Relaxed structures from a DFT study of a vacancy of Ti in TiO2 (I41/amd)

They can include metastable forms, forms that only their symmetry keeps from distorting, and reference structures, such as a clean host or a free molecule. Many lattices were held, and may come from another functional. Learned potentials proposed many of the starting structures, and made any amorphous part.

A supercell with the defect (108 O and 53 Ti atoms, net moment 2 μB), relaxed in HSE06:
161
Lattice="-3.7775 7.5551 9.5809 -7.5551 3.7775 -9.5809 -13.2214 -1.8888 4.7904" pbc="T T T"
O -10.884 2.842 -6.807
O -15.173 2.829 -6.328
O -7.606 2.898 -6.14
Ti -5.775 2.857 -6.094
Ti -13.439 2.832 -5.93
Ti -9.325 2.857 -5.733
O -13.157 4.691 -5.585
O -9.491 4.766 -5.485
O -17.026 2.834 -3.996
O -13.238 2.847 -3.992
O -9.401 6.644 -3.99
O -5.653 2.85 -3.949
O -9.476 2.86 -3.883
Ti -17.025 4.729 -3.586
Ti -13.237 4.745 -3.576
Ti -9.425 4.803 -3.532
O -15.109 4.72 -3.172
O -7.556 4.744 -3.145
O -11.338 4.78 -3.125
O -13.25 8.433 -1.692
O -9.407 8.442 -1.675
O -9.438 0.937 -1.579
O -5.664 0.947 -1.603
O -1.891 0.929 -1.626
O -16.955 0.965 -1.565
O -13.201 0.963 -1.606
O -20.786 4.692 -1.612
O -17.004 4.728 -1.617
O -5.658 4.724 -1.599
O -13.217 4.775 -1.599
O -9.456 4.799 -1.559
Ti -11.322 8.528 -1.484
Ti -11.339 0.934 -1.218
Ti -3.759 0.945 -1.225
Ti -15.149 0.959 -1.198
Ti -7.538 0.975 -1.196
Ti -18.923 4.705 -1.204
Ti -15.138 4.728 -1.194
Ti -11.34 4.694 -1.201
Ti -7.528 4.749 -1.179
O -18.868 2.844 -0.771
O -7.56 2.844 -0.773
O -3.759 2.84 -0.787
O -15.086 2.856 -0.769
O -11.328 2.858 -0.783
O -18.88 6.615 -0.788
O -15.13 6.615 -0.781
O -7.522 6.617 -0.774
O -11.341 6.75 -0.586
O -15.11 8.514 0.741
O -11.332 0.929 0.782
O -7.566 0.944 0.791
O -3.779 0.934 0.75
O -15.123 0.954 0.791
O -18.887 4.734 0.778
O -15.09 4.742 0.789
O -11.341 4.661 0.833
O -7.577 4.73 0.8
Ti -15.369 10.393 1.134
Ti -11.338 2.724 1.243
Ti -18.865 2.806 1.193
Ti -15.095 2.841 1.2
Ti -7.57 2.832 1.204
Ti -3.776 2.828 1.18
Ti -11.335 6.38 1.247
Ti -22.554 6.62 1.158
Ti -18.838 6.594 1.184
Ti -15.087 6.621 1.196
Ti -7.571 6.621 1.205
O -11.499 8.848 1.177
O -12.488 9.533 1.254
O -13.221 2.816 1.612
O -9.447 2.821 1.618
O -5.67 2.821 1.601
O -16.994 2.862 1.619
O -20.73 6.645 1.593
O -16.976 6.629 1.615
O -13.206 6.66 1.632
O -9.476 6.679 1.612
O -11.377 -0.967 3.188
O -11.33 2.821 3.175
O -7.557 2.797 3.176
O -3.783 2.846 3.168
O -15.112 2.85 3.176
O -18.866 6.635 3.174
O -15.1 6.621 3.179
O -11.338 6.599 3.215
O -7.568 6.626 3.169
Ti -16.992 2.842 3.591
Ti -13.235 2.775 3.615
Ti -9.437 2.834 3.607
Ti -5.652 2.821 3.567
Ti -1.883 2.834 3.576
Ti -20.75 6.633 3.603
Ti -16.981 6.626 3.606
Ti -13.225 6.605 3.642
Ti -5.668 6.63 3.584
Ti -9.451 6.659 3.618
Ti -13.265 -1.125 3.719
Ti -9.57 -0.958 3.652
O -9.477 0.94 4.02
O -13.219 0.96 3.977
O -16.992 4.737 4.012
O -13.222 4.737 4.021
O -9.447 4.724 3.999
O -5.697 4.714 3.97
O -20.811 8.492 4.014
O -16.939 8.535 4.004
O -9.455 8.523 4.014
O -13.213 8.49 4.094
O -13.316 -0.924 5.518
O -5.703 2.819 5.537
O -17.011 2.838 5.568
O -13.243 2.831 5.567
O -9.456 2.834 5.57
O -20.758 6.605 5.565
O -17.003 6.625 5.566
O -13.23 6.595 5.617
O -9.459 6.623 5.563
O -5.691 6.602 5.552
Ti -13.235 0.841 5.933
Ti -5.756 4.728 5.921
Ti -17.017 4.717 5.983
Ti -13.235 4.661 5.975
Ti -9.489 4.744 5.958
Ti -13.217 8.431 6.04
Ti -20.841 8.487 6.044
Ti -17.023 8.497 6.025
Ti -9.435 8.559 5.984
O -3.776 4.685 6.282
O -15.128 0.942 6.408
O -11.343 0.927 6.401
O -18.895 4.731 6.399
O -15.124 4.724 6.402
O -11.345 4.714 6.398
O -7.589 4.723 6.356
O -18.863 8.503 6.418
O -15.104 8.488 6.425
O -11.329 8.505 6.425
O -7.556 8.502 6.395
O -22.594 8.458 6.471
O -9.454 4.737 7.95
O -17.008 4.711 7.961
O -13.225 4.715 7.967
Ti -7.561 4.712 8.348
Ti -15.109 4.727 8.356
Ti -11.336 4.705 8.379
O -3.786 6.491 8.502
O -15.086 2.835 8.778
O -18.871 6.613 8.795
O -15.127 6.61 8.794
O -11.363 6.615 8.817
O -7.547 6.604 8.753
O -15.105 4.724 10.35
O -11.325 4.73 10.355
Ti -11.473 6.606 10.731
Ti -18.871 6.63 10.768
Ti -15.204 6.576 10.777
O -17.013 6.609 11.135
O -13.252 6.607 11.22
O -9.527 6.614 11.26
